Relaxed surfaces of Y2W2O9 (P21/c)

Miller indices refer to the conventional cell with roughly a = 7.7 Å, b = 9.8 Å, c = 9.2 Å, beta = 108.2°. A slab's termination, or an adsorbate's site, needn't be the most stable one. Unless it was free, the lattice is the bulk crystal's, which may come from another functional.

A (010) slab (72 O, 16 W and 16 Y atoms), relaxed in r2SCAN:
104
Lattice="7.5361 0 0 -2.8295 8.6814 0 0 0 33.6254" pbc="T T F"
O 6.472 2.732 8.01
Y 5.837 0.577 8.134
O 2.89 3.533 8.088
Y 3.579 5.7 8.116
O 1.948 7.253 8.059
O 4.563 7.705 8.175
O 0.461 5.063 8.329
O 1.368 1.209 8.487
O -0.533 7.468 9.03
O 4.086 1.322 9.213
W -0.67 3.965 9.23
O 5.32 4.979 9.157
W 2.515 2.342 9.352
W 1.047 6.66 9.654
W -2.046 8.319 9.821
O 2.705 5.732 10.044
O 6.663 0.569 10.101
O 0.889 3.171 10.146
O 0.029 5.551 10.748
O 1.842 0.656 10.879
O 6.08 3.369 10.934
O 1.299 7.897 10.921
O 3.291 2.996 10.964
O -2.293 7.047 11.078
Y 4.981 1.411 11.439
Y 4.39 4.894 11.54
Y 0.35 3.727 12.43
Y -0.334 7.307 12.572
O -0.505 1.583 12.884
O 1.443 5.657 12.921
O -1.303 5.258 12.988
O 3.436 0.757 13.091
O 4.74 3.071 13.239
O 2.866 7.956 13.165
O 3.886 5.494 13.752
O 2.012 2.907 14.02
O -1.929 8.083 13.97
W 6.849 0.313 14.132
W 3.591 2.018 14.351
W 2.175 6.356 14.472
W 5.443 4.658 14.664
O -0.511 3.739 14.826
O 0.595 7.247 14.793
O 5.287 1.155 15.056
O 3.348 7.411 15.538
O 4.294 3.609 15.637
O 2.029 5.101 15.74
O 0.097 0.935 15.808
O 2.851 1.331 15.909
O -1.908 5.91 15.935
Y 1.082 2.958 16.237
Y -1.085 8.078 16.351
Y 5.792 0.604 17.274
Y 3.624 5.723 17.388
O 6.615 2.772 17.691
O 1.855 7.351 17.716
O 4.609 7.747 17.817
O 2.678 3.581 17.886
O 0.412 5.072 17.988
O 1.359 1.27 18.088
O -0.581 7.526 18.569
O 4.111 1.434 18.832
O 5.218 4.942 18.799
W -0.737 4.024 18.961
W 2.531 2.325 19.153
W 1.116 6.664 19.274
W -2.143 8.368 19.493
O 2.695 5.775 19.605
O 6.636 0.599 19.655
O 0.82 3.187 19.873
O -0.033 5.611 20.387
O 1.841 0.726 20.46
O 1.271 7.924 20.534
O 6.009 3.424 20.637
O 3.264 3.025 20.704
O 5.211 7.099 20.742
Y 5.041 1.374 21.053
Y 4.356 4.954 21.195
Y 0.316 3.787 22.085
Y -0.274 7.271 22.186
O 7 1.634 22.547
O 3.408 0.784 22.705
O -1.373 5.312 22.691
O 1.415 5.685 22.662
O 2.864 8.025 22.747
O 4.678 3.13 22.877
O 3.817 5.51 23.479
O -1.956 8.112 23.524
O 2.002 2.949 23.582
W 6.753 0.362 23.804
W 3.66 2.022 23.972
W 2.192 6.339 24.274
W 5.376 4.716 24.395
O 0.62 7.359 24.412
O -0.613 3.703 24.468
O 5.24 1.214 24.596
O 3.339 7.473 25.139
O 4.246 3.619 25.297
O 0.144 0.976 25.45
Y 1.128 2.982 25.51
O 1.817 5.148 25.538
Y -1.131 8.104 25.491
O 2.758 1.429 25.566
O -1.766 5.949 25.616

A (101) slab (108 O, 24 W and 24 Y atoms), relaxed in r2SCAN:
156
Lattice="9.6276 0 0 0 13.5208 0 0 0 31.4873" pbc="T T F"
O 2.055 11.694 7.876
O 3.429 0.59 8.004
O 1.471 3.098 8.011
O 4.176 3.265 8.225
O 0.629 0.584 8.548
W 2.129 13.123 8.796
O 8.741 4.634 8.916
O 5.762 5.597 8.882
O 6.742 8.355 9.055
Y 9.25 2.476 9.178
W 2.708 3.529 9.196
Y 5.012 1.477 9.287
O 6.869 2.912 9.323
O 2.622 5.326 9.426
W 7.029 4.759 9.769
O 3.858 8.847 10.11
O 1.074 9.851 10.148
Y 4.186 6.687 10.339
O 3.448 13.098 10.301
O 7.936 6.444 10.377
O 1.153 3.369 10.529
Y 0.424 5.669 10.515
O 1.069 12.452 10.52
O 3.639 2.506 10.574
W 7.142 8.286 10.724
O 1.949 7.356 10.955
W 2.369 9.173 11.115
O 6.923 10.136 11.075
O 5.814 0.475 11.166
O 8.754 1.423 11.163
O 6.033 4.819 11.354
O 8.393 4.08 11.465
O 8.801 8.453 11.612
O 3.138 10.944 11.636
Y 5.323 11.772 11.561
O 5.799 7.547 11.671
Y 9.154 10.745 11.672
O 7.673 12.496 11.951
W 2.205 12.736 11.961
W 7.485 0.78 12.259
O 1.965 1.001 12.278
O 6.512 2.45 12.542
O 3.733 5.932 12.473
O 0.868 5.176 12.631
Y 4.269 1.763 12.745
Y 0.588 2.782 12.662
O 1.345 9.356 12.784
O 3.737 8.603 12.911
O 3.865 12.983 12.919
W 7.271 4.372 12.999
O 0.972 12.054 13.09
O 2.763 3.511 13.262
O 7.606 6.137 13.334
W 2.46 5.314 13.581
O 5.71 11.088 13.661
O 8.497 0.995 13.771
Y 9.242 7.939 13.817
O 8.684 10.184 13.797
O 6.126 0.259 13.912
O 5.728 4.444 14.023
Y 5.359 6.919 13.951
O 1.786 7.126 14.027
O 8.517 3.641 14.074
O 6.793 8.618 14.354
W 2.701 8.919 14.383
W 6.99 10.399 14.723
O 2.9 10.706 14.717
O 1.097 2.113 14.938
O 3.911 1.317 14.975
O 3.546 5.495 15.122
O 7.907 12.149 15.057
Y 4.254 12.449 15.145
O 1.165 4.785 15.255
Y 0.505 11.366 15.264
O 1.033 9.102 15.374
W 7.176 0.46 15.476
O 3.928 8.217 15.505
O 2.057 13.172 15.691
O 6.871 2.254 15.796
W 2.362 1.446 16.011
O 8.742 7.21 15.983
O 5.847 6.325 16.113
Y 5.319 4.06 16.223
O 5.978 10.642 16.232
Y 9.068 2.977 16.342
O 3.094 3.277 16.431
O 8.36 9.931 16.366
O 8.725 0.589 16.512
O 5.91 13.314 16.549
O 7.714 4.721 16.77
W 2.176 5.028 16.764
W 7.515 6.507 17.104
O 1.979 6.809 17.134
O 3.703 11.786 17.413
O 6.6 8.301 17.461
Y 0.545 8.508 17.536
O 0.914 10.983 17.464
O 1.312 1.647 17.576
O 3.684 0.91 17.716
O 3.871 5.243 17.691
Y 4.429 7.488 17.67
O 0.896 4.338 17.827
W 7.274 10.113 17.906
O 2.792 9.289 18.153
O 7.577 11.915 18.225
O 5.786 3.372 18.397
W 2.457 11.055 18.488
O 8.679 2.443 18.568
O 8.55 6.823 18.576
Y 9.083 0.143 18.742
O 6.159 6.07 18.704
Y 5.402 12.645 18.825
O 5.682 10.251 18.857
O 1.698 12.977 18.945
O 8.547 9.495 19.015
O 6.779 0.905 19.21
W 2.672 1.126 19.229
W 7.018 2.691 19.526
O 2.859 2.93 19.537
Y 4.341 4.682 19.815
O 0.985 7.879 19.816
Y 0.509 3.655 19.927
O 7.951 4.482 19.851
O 3.988 6.974 19.876
O 3.579 11.347 20.022
O 1.219 10.608 20.133
O 3.941 0.483 20.324
O 1 1.431 20.321
O 2.109 5.291 20.412
W 7.183 6.254 20.373
O 6.763 8.071 20.533
W 2.328 7.141 20.764
O 8.453 12.921 20.913
O 5.883 2.975 20.967
Y 5.238 9.758 20.973
O 5.967 12.058 20.958
Y 9 8.739 21.148
O 3.122 8.983 21.11
O 8.262 2.329 21.186
O 5.888 5.576 21.34
O 8.672 6.58 21.378
W 2.215 10.668 21.718
O 7.436 10.1 22.061
Y 0.198 0.428 22.201
O 2.055 12.514 22.164
W 7.522 11.898 22.291
Y 4.436 12.95 22.31
O 1.928 7.071 22.433
O 0.949 9.829 22.606
O 3.927 10.793 22.571
W 6.943 2.303 22.692
O 5.443 1.322 22.939
O 8.989 12.161 23.262
O 8.243 1.316 23.484
O 6.284 12.328 23.476
O 6.869 3.733 23.611

A (011) slab (72 O, 16 W and 16 Y atoms), relaxed in r2SCAN:
104
Lattice="7.5361 0 0 -2.8295 12.9637 0 0 0 29.7891" pbc="T T F"
O -1.292 12.106 7.8
O 3.675 9.58 8.058
O 6.002 6.182 8.414
O 3.073 12.382 8.629
O 0.799 10.534 8.662
W 2.57 10.703 8.882
Y 5.354 8.207 9.174
O 1.046 5.006 9.317
W -0.841 11.953 9.434
O 3.465 7.047 9.645
O 3.318 0.249 9.695
O 6.355 3.661 9.765
W -0.613 5.471 9.796
Y 6.269 1.308 9.969
O -1.407 10.206 10.083
O -0.367 7.413 10.266
O -2.268 12.726 10.263
O 2.733 10.218 10.602
Y 1.654 3.601 11.09
O 5.184 5.619 11.1
O 4.556 2.112 11.192
W 3.651 6.778 11.376
O 4.783 8.339 11.464
Y 0.366 9.121 11.549
O 2.747 12.749 11.459
O -0.138 2.228 11.665
O 0.044 5.009 11.709
O 0.097 11.769 11.664
W 3.863 0.4 11.796
Y 4.522 10.873 11.845
O 2.195 1.472 11.962
O 2.844 5.152 11.986
O 2.065 7.584 11.966
Y 5.709 3.771 12.316
O -1.282 9.948 12.991
O -0.461 7.623 13.152
O -2.255 12.553 13.183
W 0.653 1.39 13.266
O 1.426 10.22 13.317
O 1.333 3.462 13.435
Y 1.106 6.028 13.387
O 4.387 6.839 13.456
O 4.015 0.312 13.593
W 5.434 8.292 13.704
O 3.916 9.525 13.692
O 6.604 1.816 14.032
O 4.077 3.077 14.033
O -0.919 4.779 14.313
Y -0.26 11.578 14.263
O 1.812 1.396 14.68
O 2.086 7.767 14.765
W 2.18 9.546 14.841
W 2.526 3.418 14.948
O 2.621 5.196 15.024
O 2.895 11.568 15.109
Y 4.967 1.386 15.526
O 5.625 8.185 15.476
O 0.63 9.886 15.756
O -1.898 11.148 15.757
O 0.79 3.439 16.097
W -0.727 4.672 16.085
O 0.691 12.652 16.196
O 0.32 6.125 16.333
Y 3.601 6.936 16.402
O 3.374 9.501 16.354
O 3.281 2.743 16.472
W 4.054 11.573 16.523
O 6.962 0.41 16.606
O 5.167 5.341 16.637
O 5.988 3.016 16.798
Y -1.003 9.193 17.473
O 2.641 5.38 17.823
O 1.863 7.811 17.803
O 2.511 11.492 17.827
Y 0.185 2.091 17.944
W 0.844 12.564 17.993
O 4.609 1.195 18.125
O 4.663 7.954 18.08
O 4.845 10.735 18.125
Y 4.34 3.843 18.24
O 1.959 0.215 18.33
O -0.077 4.624 18.325
W 1.056 6.186 18.413
O 0.15 10.852 18.597
O -0.477 7.345 18.689
Y 3.053 9.362 18.699
O 1.974 2.746 19.187
O 6.975 0.238 19.526
O 5.074 5.551 19.523
O 6.114 2.758 19.706
Y -1.563 11.656 19.82
W 5.32 7.493 19.993
O -1.648 9.302 20.024
O 1.242 5.917 20.144
O 1.389 12.715 20.094
W 5.548 1.01 20.355
O 3.661 7.958 20.472
Y -0.648 4.757 20.615
W 2.136 2.26 20.907
O 3.907 2.43 21.127
O 1.633 0.581 21.16
O -1.296 6.782 21.375
O 1.031 3.384 21.731
O 5.999 0.858 21.989

A (110) slab (72 O, 16 W and 16 Y atoms), relaxed in r2SCAN:
104
Lattice="9.1309 0 0 2.3353 12.0012 0 0 0 28.5758" pbc="T T F"
O 5.446 11.39 7.633
O 2.153 5.605 7.82
O 6.846 7.663 8.59
O 3.916 1.772 8.775
O 3.284 7.877 8.846
O 7.01 1.757 9.011
O 10.721 10.995 9.141
W 6.105 11.999 9.078
O 8.024 5.012 9.248
W 2.963 6.103 9.244
O 7.696 11.145 9.237
O 4.357 4.955 9.372
W 8.075 0.621 9.839
W 7.453 6.619 9.816
Y 5.171 2.982 10.171
O 0.471 1.477 10.265
Y 9.014 9.8 10.308
O 4.856 11.338 10.315
O 1.588 5.473 10.398
Y 9.375 3.767 10.514
Y 3.583 9.256 10.521
O 8.809 7.577 10.611
O 6.219 6.349 11.043
O 3.295 7.105 11.202
O 7.243 0.059 11.296
O 4.42 1.189 11.262
O 7.249 3.146 11.459
O 10.737 9.23 11.622
O 1.956 2.98 11.958
O 5.308 8.85 11.955
O 4.4 4.147 12.1
O 7.802 10.105 12.08
Y 2.33 0.672 12.168
Y 10.462 6.926 12.242
O 8.964 4.86 12.423
O 3.24 10.884 12.558
Y 4.729 6.45 12.689
Y 5.684 0.454 12.912
W 3.018 3.717 13.233
W 7.62 3.821 13.183
W 6.448 9.486 13.172
O 8.85 2.081 13.351
O 2.62 5.513 13.427
O 6.058 11.393 13.36
W 1.954 9.996 13.513
O 6.507 5.155 13.576
O 3.185 8.169 13.606
O 3.687 2.01 13.741
O 7.134 7.877 13.683
O 6.246 2.504 13.855
O 9.781 8.534 13.854
O 9.912 11.273 13.876
O 1.555 0.728 14.7
O 1.685 3.467 14.722
O 5.221 9.497 14.721
O 7.779 9.991 14.835
O 4.332 4.124 14.893
O 8.281 3.832 14.97
O 4.959 6.846 15
W 9.513 2.005 15.063
O 8.846 6.488 15.148
O 5.408 0.608 15.216
O 2.616 9.92 15.225
W 8.448 8.284 15.343
W 5.018 2.516 15.404
W 3.846 8.181 15.393
Y 5.782 11.548 15.664
Y 6.737 5.551 15.887
O 8.226 1.117 16.018
O 2.502 7.141 16.153
Y 1.004 5.075 16.334
Y 9.137 11.329 16.408
O 3.664 1.896 16.495
O 7.066 7.854 16.476
O 6.158 3.152 16.621
O 9.51 9.021 16.618
O 0.729 2.771 16.954
O 4.218 8.855 17.117
O 7.046 10.812 17.314
O 4.223 11.942 17.28
O 8.172 4.897 17.374
O 5.247 5.652 17.533
O 2.657 4.425 17.965
Y 7.883 2.745 18.055
Y 2.091 8.235 18.061
O 9.878 6.528 18.178
O 6.611 0.663 18.261
Y 2.452 2.202 18.268
O 10.995 10.525 18.311
Y 6.295 9.019 18.405
W 3.392 11.38 18.737
W 4.013 5.382 18.759
O 7.109 7.046 19.204
O 3.77 0.856 19.339
W 8.503 5.898 19.332
O 3.443 6.989 19.328
O 0.745 1.006 19.435
W 5.361 0.002 19.498
O 4.456 10.244 19.565
O 8.182 4.124 19.73
O 7.55 10.229 19.8
O 4.62 4.338 19.985
O 9.313 6.397 20.756
O 6.02 0.612 20.943
